Relaxed point defects in C11Nb4Al4Si4 (P3m1)

Each is one defect in a periodic cell, named by the atoms that it adds and removes. Nearby atoms may have rearranged, and its site needn't be the most stable one. Unless it was free, the lattice is the bulk crystal's, which may come from another functional.

Cu in place of one Nb atom (Al28C77CuNb27Si28), relaxed in r2SCAN:
161
Lattice="-7.9684 -2.7603 0 6.3747 -5.5207 0 0 0 28.7185" pbc="T T T"
C -3.187 -5.519 0.001
C -7.967 -2.76 -0.002
C -4.779 -2.76 0.001
C -1.593 -2.761 0.001
Nb -1.603 -6.464 1.333
Nb 1.667 -6.411 1.287
Nb -0.009 -3.757 1.286
Nb -6.388 -3.66 1.333
Nb -3.187 -3.68 1.345
Nb 3.127 -3.632 1.286
Nb -1.568 -0.916 1.332
C 0.036 -7.345 2.556
C -4.777 -4.604 2.583
C -1.59 -4.595 2.583
C 1.595 -4.6 2.578
C 4.751 -4.577 2.556
C -0.003 -1.879 2.556
C -3.191 -1.84 2.583
Cu -0.001 -0.001 3.501
Nb -3.149 -5.555 3.849
Nb -0.018 -5.537 3.819
Nb 3.212 -5.528 3.818
Nb -1.581 -2.708 3.849
Nb 1.591 -2.736 3.818
Nb -4.831 -2.776 3.851
C -1.593 -6.371 5.222
C 1.572 -6.444 5.204
C -6.313 -3.712 5.223
C -3.186 -3.679 5.213
C 0.009 -3.657 5.204
C 3.204 -3.697 5.204
C -1.65 -0.954 5.221
Al -0.064 -7.389 6.089
Al -4.753 -4.625 6.149
Al -1.584 -4.564 6.149
Al 1.595 -4.599 6.128
Al 4.841 -4.641 6.088
Al -3.221 -1.85 6.149
Al 0.009 -1.768 6.089
C 0 -7.361 8.077
C -4.772 -4.605 8.109
C -1.591 -4.591 8.109
C 1.595 -4.599 8.093
C 4.784 -4.601 8.076
C -3.194 -1.842 8.109
C 0.002 -1.837 8.076
Si -1.592 -6.442 8.666
Si 1.586 -6.442 8.67
Si -6.375 -3.678 8.666
Si -3.185 -3.679 8.686
Si 0.005 -3.67 8.67
Si 3.196 -3.687 8.67
Si -1.59 -0.918 8.666
C -1.592 -6.44 10.571
C 1.592 -6.439 10.573
C -6.373 -3.679 10.571
C -3.186 -3.679 10.582
C 0.004 -3.676 10.573
C 3.191 -3.683 10.573
C -1.591 -0.919 10.571
Si -3.185 -5.522 11.183
Si 0.001 -5.518 11.18
Si 3.189 -5.521 11.18
Si -7.967 -2.759 11.18
Si -4.781 -2.759 11.183
Si -1.59 -2.758 11.183
Si 1.597 -2.759 11.18
C -3.185 -5.521 13.087
C 0.001 -5.519 13.086
C 3.189 -5.521 13.086
C -7.967 -2.759 13.086
C -4.78 -2.759 13.087
C -1.591 -2.758 13.087
C 1.597 -2.759 13.086
Si -1.592 -6.44 13.685
Si 1.595 -6.44 13.685
Si -6.373 -3.679 13.685
Si -3.185 -3.679 13.685
Si 0.002 -3.679 13.685
Si 3.189 -3.68 13.685
Si -1.592 -0.919 13.685
C -1.592 -6.44 15.581
C 1.595 -6.44 15.581
C -6.373 -3.68 15.581
C -3.186 -3.679 15.581
C 0.002 -3.679 15.581
C 3.189 -3.68 15.581
C -1.592 -0.919 15.581
Si 0.002 -7.36 16.203
Si -4.779 -4.6 16.203
Si -1.592 -4.599 16.203
Si 1.596 -4.6 16.203
Si 4.783 -4.599 16.203
Si -3.186 -1.839 16.203
Si 0.002 -1.839 16.203
C 0.002 -7.36 18.065
C -4.779 -4.6 18.065
C -1.592 -4.599 18.065
C 1.595 -4.6 18.064
C 4.783 -4.599 18.065
C -3.186 -1.839 18.065
C 0.002 -1.84 18.065
Al -1.592 -6.44 18.425
Al 1.596 -6.439 18.427
Al -6.373 -3.68 18.425
Al -3.186 -3.68 18.426
Al 0.002 -3.68 18.427
Al 3.189 -3.68 18.428
Al -1.592 -0.919 18.425
Al 0.001 -7.36 20.288
Al -4.78 -4.6 20.289
Al -1.592 -4.6 20.289
Al 1.595 -4.6 20.292
Al 4.783 -4.6 20.288
Al -3.186 -1.839 20.289
Al 0.001 -1.839 20.288
C -1.592 -6.44 20.649
C 1.595 -6.44 20.648
C -6.373 -3.679 20.649
C -3.186 -3.68 20.648
C 0.001 -3.679 20.648
C 3.189 -3.679 20.648
C -1.592 -0.919 20.649
Al -1.59 -6.44 22.567
Al 1.594 -6.444 22.567
Al -6.374 -3.682 22.567
Al -3.186 -3.68 22.567
Al -0.001 -3.677 22.567
Al 3.193 -3.679 22.567
Al -1.594 -0.917 22.567
C 0.001 -7.361 23.503
C -4.781 -4.599 23.499
C -1.592 -4.601 23.499
C 1.595 -4.6 23.495
C 4.783 -4.6 23.503
C -3.184 -1.839 23.499
C 0.001 -1.839 23.503
Nb -3.174 -5.515 24.903
Nb 0.011 -5.505 24.905
Nb 3.171 -5.519 24.905
Nb -7.967 -2.76 24.893
Nb -4.78 -2.772 24.903
Nb -1.603 -2.752 24.903
Nb 1.603 -2.775 24.905
C -1.598 -6.45 26.142
C 1.593 -6.447 26.139
C -6.38 -3.67 26.142
C -3.186 -3.68 26.142
C -0.003 -3.675 26.139
C 3.195 -3.678 26.138
C -1.581 -0.919 26.142
Nb 0.006 -7.331 27.399
Nb -4.771 -4.591 27.385
Nb -1.605 -4.597 27.384
Nb 1.595 -4.6 27.382
Nb 4.754 -4.611 27.399
Nb -3.182 -1.851 27.384
Nb 0.024 -1.859 27.399
C -0.005 -5.53 28.713
C 3.2 -5.521 28.713
C 1.59 -2.75 28.713

Cu in place of one Al atom (Al27C77CuNb28Si28), relaxed in r2SCAN:
161
Lattice="-7.9684 -2.7603 0 6.3747 -5.5207 0 0 0 28.7185" pbc="T T T"
C -1.592 -2.759 -0.002
Nb -1.599 -6.441 1.334
Nb 1.598 -6.433 1.334
Nb -6.369 -3.686 1.334
Nb -3.2 -3.67 1.311
Nb 0 -3.697 1.312
Nb 3.189 -3.68 1.292
Nb -1.576 -0.912 1.311
C 0.002 -7.36 2.58
C -4.774 -4.596 2.567
C -1.591 -4.596 2.568
C 1.589 -4.596 2.567
C 4.783 -4.607 2.567
C -3.183 -1.842 2.569
C -0.002 -1.841 2.568
Nb -3.207 -5.508 3.797
Nb 3.21 -5.507 3.797
Nb -1.592 -2.76 3.802
Nb 1.597 -2.784 3.797
Nb -1.555 -8.259 3.863
Nb 0.001 -5.563 3.864
Nb -4.817 -2.738 3.864
C -1.635 -6.414 5.163
C 1.639 -6.415 5.163
C -6.374 -3.729 5.163
C -3.19 -3.672 5.211
C -0.003 -3.686 5.211
C 3.189 -3.679 5.206
C -1.584 -0.919 5.211
Cu 0.001 -7.36 6.067
Al -4.79 -4.586 6.138
Al -1.589 -4.613 6.139
Al 1.589 -4.615 6.137
Al 4.799 -4.597 6.137
Al -3.199 -1.835 6.139
Al 0.012 -1.83 6.139
C 0.001 -7.36 8.105
C -4.781 -4.602 8.098
C -1.595 -4.599 8.098
C 1.598 -4.599 8.098
C 4.781 -4.597 8.098
C -3.184 -1.837 8.098
C 0.002 -1.842 8.098
Si -1.578 -6.448 8.662
Si 1.581 -6.448 8.662
Si -6.374 -3.663 8.662
Si -3.186 -3.68 8.674
Si 0.002 -3.68 8.674
Si 3.189 -3.68 8.676
Si -1.592 -0.919 8.674
C -1.593 -6.44 10.574
C 1.595 -6.44 10.574
C -6.373 -3.68 10.574
C -3.187 -3.679 10.574
C 0.001 -3.681 10.574
C 3.189 -3.68 10.576
C -1.591 -0.919 10.574
Si -1.59 -8.279 11.18
Si -3.185 -5.52 11.18
Si 0.002 -5.522 11.18
Si 3.188 -5.52 11.18
Si -4.781 -2.758 11.18
Si -1.592 -2.759 11.181
Si 1.595 -2.759 11.18
C -3.186 -5.52 13.086
C 0.001 -5.52 13.086
C 3.189 -5.52 13.086
C -7.967 -2.759 13.086
C -4.78 -2.759 13.086
C -1.592 -2.759 13.086
C 1.595 -2.76 13.086
Si -1.592 -6.44 13.684
Si 1.595 -6.44 13.684
Si -6.373 -3.68 13.684
Si -3.186 -3.679 13.684
Si 0.001 -3.68 13.684
Si 3.189 -3.68 13.684
Si -1.592 -0.919 13.684
C -1.592 -6.44 15.58
C 1.595 -6.44 15.58
C -6.373 -3.68 15.58
C -3.186 -3.68 15.58
C 0.001 -3.68 15.58
C 3.189 -3.68 15.58
C -1.592 -0.919 15.58
Si 0.001 -7.36 16.201
Si -4.78 -4.6 16.201
Si -1.592 -4.6 16.201
Si 1.595 -4.6 16.201
Si 4.782 -4.6 16.201
Si -3.186 -1.839 16.201
Si 0.002 -1.839 16.201
C 0.002 -7.36 18.063
C -4.78 -4.6 18.063
C -1.592 -4.6 18.063
C 1.595 -4.6 18.063
C 4.782 -4.6 18.063
C -3.186 -1.839 18.063
C 0.002 -1.839 18.063
Al -1.592 -6.44 18.425
Al 1.595 -6.44 18.425
Al -6.373 -3.68 18.425
Al -3.186 -3.68 18.425
Al 0.002 -3.68 18.425
Al 3.189 -3.68 18.426
Al -1.592 -0.919 18.425
Al 0.002 -7.36 20.287
Al -4.78 -4.6 20.288
Al -1.592 -4.6 20.287
Al 1.595 -4.6 20.288
Al 4.783 -4.6 20.288
Al -3.186 -1.839 20.287
Al 0.002 -1.839 20.287
C -1.592 -6.44 20.646
C 1.595 -6.44 20.646
C -6.373 -3.68 20.646
C -3.186 -3.68 20.646
C 0.001 -3.68 20.646
C 3.189 -3.68 20.646
C -1.592 -0.919 20.646
Al -1.592 -6.44 22.565
Al 1.595 -6.44 22.565
Al -6.373 -3.679 22.565
Al -3.185 -3.68 22.564
Al 0.001 -3.678 22.564
Al 3.189 -3.68 22.566
Al -1.593 -0.92 22.565
C 0.001 -7.36 23.499
C -4.779 -4.599 23.497
C -1.592 -4.6 23.497
C 1.595 -4.6 23.497
C 4.783 -4.6 23.497
C -3.186 -1.839 23.497
C 0.002 -1.839 23.497
Nb -3.185 -5.519 24.902
Nb 0.005 -5.514 24.897
Nb 3.189 -5.522 24.902
Nb 6.37 -5.52 24.897
Nb -4.776 -2.765 24.897
Nb -1.592 -2.759 24.901
Nb 1.594 -2.759 24.903
C -1.59 -6.443 26.141
C 1.592 -6.441 26.141
C -6.372 -3.676 26.141
C -3.189 -3.677 26.14
C 0.001 -3.684 26.14
C 3.189 -3.68 26.134
C -1.589 -0.918 26.14
Nb 0.002 -7.36 27.387
Nb -4.777 -4.603 27.381
Nb -1.596 -4.597 27.38
Nb 1.598 -4.596 27.381
Nb 4.779 -4.6 27.382
Nb -3.181 -1.837 27.38
Nb 0.002 -1.844 27.38
C -1.59 -8.279 28.714
C -3.183 -5.516 28.712
C 0.002 -5.523 28.714
C 3.191 -5.524 28.712
C -4.782 -2.758 28.714
C 1.591 -2.76 28.712

Cu in place of one Si atom (Al28C77CuNb28Si27, net moment 2.8 μB), relaxed in r2SCAN:
161
Lattice="-7.9684 -2.7603 0 6.3747 -5.5207 0 0 0 28.7185" pbc="T T T"
Nb -1.593 -6.441 1.325
Nb 1.594 -6.441 1.325
Nb -6.375 -3.68 1.325
Nb -3.188 -3.68 1.325
Nb 0 -3.681 1.325
Nb 3.187 -3.68 1.325
Nb -1.594 -0.92 1.325
C 0 -7.361 2.562
C -4.781 -4.601 2.562
C -1.594 -4.6 2.562
C 1.594 -4.601 2.562
C 4.781 -4.601 2.562
C -3.187 -1.84 2.562
C 0 -1.84 2.562
Nb -3.187 -5.521 3.8
Nb 0 -5.521 3.8
Nb 3.187 -5.521 3.8
Nb -4.781 -2.76 3.8
Nb -1.594 -2.76 3.8
Nb 1.594 -2.76 3.8
Nb 0 0 3.8
C -1.594 -6.441 5.209
C 1.594 -6.441 5.209
C -6.375 -3.68 5.209
C -3.187 -3.68 5.209
C 0 -3.68 5.209
C 3.187 -3.68 5.209
C -1.594 -0.92 5.209
Al 0 -7.361 6.128
Al -4.781 -4.6 6.128
Al -1.594 -4.601 6.128
Al 1.593 -4.601 6.128
Al 4.781 -4.601 6.128
Al -3.187 -1.84 6.128
Al 0 -1.84 6.128
C 0 -7.361 8.094
C -4.781 -4.6 8.093
C -1.594 -4.601 8.094
C 1.593 -4.601 8.093
C 4.781 -4.601 8.093
C -3.187 -1.84 8.094
C 0 -1.841 8.094
Si -1.594 -6.441 8.675
Si 1.593 -6.441 8.675
Si -6.375 -3.68 8.675
Si -3.188 -3.68 8.674
Si -0.001 -3.681 8.674
Si 3.187 -3.68 8.672
Si -1.593 -0.92 8.674
C -1.594 -6.441 10.574
C 1.594 -6.441 10.574
C -6.375 -3.681 10.574
C -3.188 -3.679 10.573
C -0.001 -3.682 10.573
C 3.187 -3.68 10.57
C -1.592 -0.921 10.573
Si -3.188 -5.519 11.179
Si 0 -5.521 11.184
Si 3.189 -5.521 11.179
Si -4.781 -2.76 11.184
Si -1.594 -2.76 11.184
Si 1.593 -2.762 11.179
Si 0 0 11.184
C -3.195 -5.514 13.079
C -0.001 -5.523 13.088
C 3.197 -5.517 13.079
C -7.966 -2.76 13.088
C -4.782 -2.758 13.088
C -1.594 -2.76 13.085
C 1.592 -2.77 13.079
Si -1.594 -6.442 13.687
Si 1.593 -6.44 13.687
Si -6.374 -3.68 13.687
Si -3.189 -3.677 13.689
Si -0.003 -3.683 13.689
Si 3.187 -3.68 13.687
Si -1.59 -0.921 13.689
C -1.717 -6.374 15.555
C 1.714 -6.367 15.555
C -6.371 -3.821 15.555
C -3.194 -3.663 15.58
C -0.012 -3.695 15.58
C 3.187 -3.68 15.579
C -1.575 -0.923 15.58
Cu 0 -7.361 16.16
Si -4.766 -4.607 16.208
Si -1.606 -4.589 16.208
Si 1.591 -4.584 16.208
Si 4.768 -4.611 16.208
Si -0.004 -1.857 16.208
Si -3.171 -1.835 16.208
C 0 -7.361 18.124
C -4.772 -4.604 18.064
C -1.598 -4.594 18.064
C 1.593 -4.591 18.064
C 4.773 -4.606 18.064
C -3.179 -1.84 18.064
C -0.004 -1.848 18.064
Al -1.603 -6.437 18.384
Al 1.601 -6.435 18.384
Al -6.373 -3.69 18.384
Al -3.189 -3.676 18.442
Al -0.003 -3.684 18.442
Al 3.187 -3.68 18.442
Al -1.589 -0.921 18.442
Al 0 -7.361 20.295
Al -4.785 -4.597 20.292
Al -1.595 -4.606 20.291
Al 1.593 -4.605 20.292
Al 4.786 -4.599 20.292
Al -3.191 -1.836 20.291
Al 0.005 -1.839 20.291
C -3.187 -3.679 20.643
C -0.001 -3.681 20.643
C 3.187 -3.68 20.643
C -1.592 -0.921 20.643
C -1.595 -6.441 20.655
C 1.595 -6.44 20.655
C -6.374 -3.682 20.655
Al -1.592 -6.442 22.573
Al 1.592 -6.442 22.573
Al -6.375 -3.679 22.573
Al -3.188 -3.68 22.564
Al 0 -3.681 22.564
Al 3.187 -3.68 22.564
Al -1.593 -0.92 22.564
C 0 -7.361 23.502
C -4.78 -4.601 23.496
C -1.594 -4.599 23.496
C 1.594 -4.599 23.496
C 4.78 -4.601 23.496
C -3.186 -1.841 23.496
C -0.001 -1.841 23.496
Nb -3.188 -5.521 24.901
Nb 0 -5.52 24.902
Nb 3.187 -5.52 24.901
Nb -4.78 -2.761 24.902
Nb -1.594 -2.76 24.9
Nb 1.594 -2.76 24.901
Nb -0.001 -0.001 24.902
C -1.594 -6.441 26.14
C 1.594 -6.441 26.14
C -6.375 -3.68 26.14
C -3.187 -3.68 26.14
C 0 -3.68 26.14
C 3.187 -3.68 26.14
C -1.594 -0.921 26.14
Nb 0 -7.361 27.378
Nb -4.781 -4.601 27.377
Nb -1.594 -4.6 27.377
Nb 1.594 -4.601 27.377
Nb 4.781 -4.6 27.377
Nb -3.187 -1.84 27.377
Nb 0 -1.841 27.377
C -3.187 -5.521 28.71
C 0 -5.521 28.71
C 3.187 -5.521 28.71
C -4.781 -2.76 28.71
C -1.594 -2.76 28.71
C 1.594 -2.76 28.71
C 0 0 28.71

Cu in place of one C atom (Al28C76CuNb28Si28), relaxed in r2SCAN:
161
Lattice="-7.9684 -2.7603 0 6.3747 -5.5207 0 0 0 28.7185" pbc="T T T"
Nb 1.567 -6.426 1.327
Nb -3.186 -3.68 1.302
Nb 0.028 -3.662 1.327
Nb 3.19 -3.711 1.328
Nb -1.592 -6.297 1.411
Nb -6.25 -3.751 1.411
Nb -1.716 -0.991 1.412
C -0.001 -7.367 2.572
C -4.752 -4.619 2.604
C -1.59 -4.566 2.604
C 1.595 -4.6 2.576
C 4.789 -4.599 2.571
C -3.217 -1.854 2.604
C -0.003 -1.834 2.571
Nb -3.215 -5.525 3.838
Nb 0.019 -5.528 3.83
Nb 3.186 -5.501 3.83
Nb -7.967 -2.76 3.803
Nb -1.574 -2.783 3.838
Nb 1.58 -2.771 3.83
Nb -4.769 -2.732 3.838
C -1.592 -6.443 5.227
C 1.593 -6.44 5.235
C -6.376 -3.678 5.227
C -3.186 -3.68 5.235
C 0.002 -3.678 5.235
C 3.19 -3.681 5.235
C -1.59 -0.917 5.227
Al -0.006 -7.365 6.148
Al -4.785 -4.595 6.15
Al -1.594 -4.606 6.15
Al 4.79 -4.604 6.148
Al -3.179 -1.837 6.15
Al 0.001 -1.831 6.148
Al 1.595 -4.6 6.155
C 0.001 -7.36 8.11
C -4.78 -4.6 8.111
C -1.592 -4.6 8.111
C 1.595 -4.6 8.113
C 4.783 -4.6 8.11
C -3.185 -1.839 8.111
C 0.001 -1.839 8.11
Si -1.592 -6.44 8.691
Si 1.596 -6.44 8.69
Si -6.373 -3.68 8.691
Si -3.186 -3.68 8.69
Si 0.002 -3.68 8.69
Si 3.189 -3.679 8.69
Si -1.592 -0.919 8.691
C -1.592 -6.44 10.586
C 1.595 -6.44 10.585
C -6.373 -3.679 10.586
C -3.186 -3.679 10.585
C 0.001 -3.679 10.585
C 3.19 -3.679 10.585
C -1.592 -0.919 10.586
Si -3.186 -5.52 11.194
Si 0.002 -5.52 11.194
Si 3.189 -5.52 11.194
Si -7.967 -2.759 11.194
Si -4.779 -2.759 11.194
Si -1.592 -2.759 11.194
Si 1.595 -2.759 11.194
C -3.186 -5.52 13.092
C 0.002 -5.52 13.092
C 3.189 -5.52 13.092
C -7.967 -2.759 13.092
C -4.779 -2.759 13.092
C -1.592 -2.759 13.092
C 1.595 -2.759 13.092
Si -1.592 -6.44 13.691
Si 1.595 -6.44 13.691
Si -6.373 -3.68 13.691
Si -3.186 -3.679 13.691
Si 0.002 -3.679 13.691
Si 3.189 -3.679 13.691
Si -1.592 -0.919 13.691
C -1.592 -6.44 15.581
C 1.595 -6.44 15.58
C -6.373 -3.679 15.581
C -3.186 -3.68 15.58
C 0.002 -3.679 15.58
C 3.189 -3.68 15.58
C -1.592 -0.919 15.581
Si 0.002 -7.36 16.202
Si -4.779 -4.6 16.202
Si -1.592 -4.599 16.202
Si 1.595 -4.6 16.202
Si 4.783 -4.599 16.202
Si -3.186 -1.84 16.202
Si 0.002 -1.84 16.202
C 0.002 -7.36 18.058
C -4.779 -4.6 18.057
C -1.592 -4.599 18.057
C 1.595 -4.6 18.057
C 4.783 -4.599 18.058
C -3.186 -1.84 18.057
C 0.002 -1.84 18.058
Al -1.592 -6.439 18.417
Al 1.596 -6.439 18.42
Al -6.373 -3.68 18.417
Al -3.186 -3.68 18.422
Al 0.002 -3.68 18.42
Al 3.189 -3.679 18.42
Al -1.593 -0.919 18.417
Al 0.002 -7.36 20.271
Al -4.78 -4.6 20.275
Al -1.591 -4.6 20.275
Al 1.595 -4.6 20.276
Al 4.783 -4.6 20.271
Al -3.185 -1.838 20.275
Al 0.001 -1.839 20.271
C -1.592 -6.441 20.629
C 1.595 -6.44 20.628
C -6.374 -3.679 20.63
C -3.186 -3.68 20.625
C 0.001 -3.679 20.628
C 3.19 -3.68 20.628
C -1.591 -0.919 20.63
Al -1.591 -6.449 22.544
Al 1.588 -6.442 22.543
Al -6.381 -3.676 22.544
Al -3.186 -3.68 22.538
Al 0.003 -3.672 22.543
Al 3.194 -3.685 22.543
Al -1.585 -0.914 22.544
C -0.001 -7.362 23.477
C -4.781 -4.599 23.468
C -1.593 -4.602 23.468
C 1.595 -4.6 23.467
C 4.785 -4.601 23.477
C -3.184 -1.839 23.468
C 0.001 -1.836 23.476
Nb -3.169 -5.509 24.868
Nb -0.017 -5.497 24.86
Nb 3.178 -5.548 24.86
Nb -7.967 -2.76 24.895
Nb -4.779 -2.779 24.868
Nb -1.61 -2.751 24.868
Nb 1.625 -2.755 24.86
C -1.588 -6.445 26.126
C 1.626 -6.425 26.094
C -6.38 -3.681 26.126
C -3.186 -3.68 26.123
C -0.001 -3.713 26.094
C 3.161 -3.661 26.094
C -1.59 -0.913 26.127
Nb 0.124 -7.288 27.287
Nb 4.659 -4.529 27.287
Nb 0.002 -1.982 27.287
Nb -4.782 -4.568 27.372
Nb -1.619 -4.617 27.372
Nb 1.595 -4.6 27.397
Nb -3.157 -1.854 27.371
C -3.191 -5.518 28.71
C 0.001 -5.515 28.707
C 3.185 -5.523 28.707
Cu -7.967 -2.76 28.709
C -4.775 -2.756 28.71
C -1.592 -2.765 28.71
C 1.6 -2.762 28.707
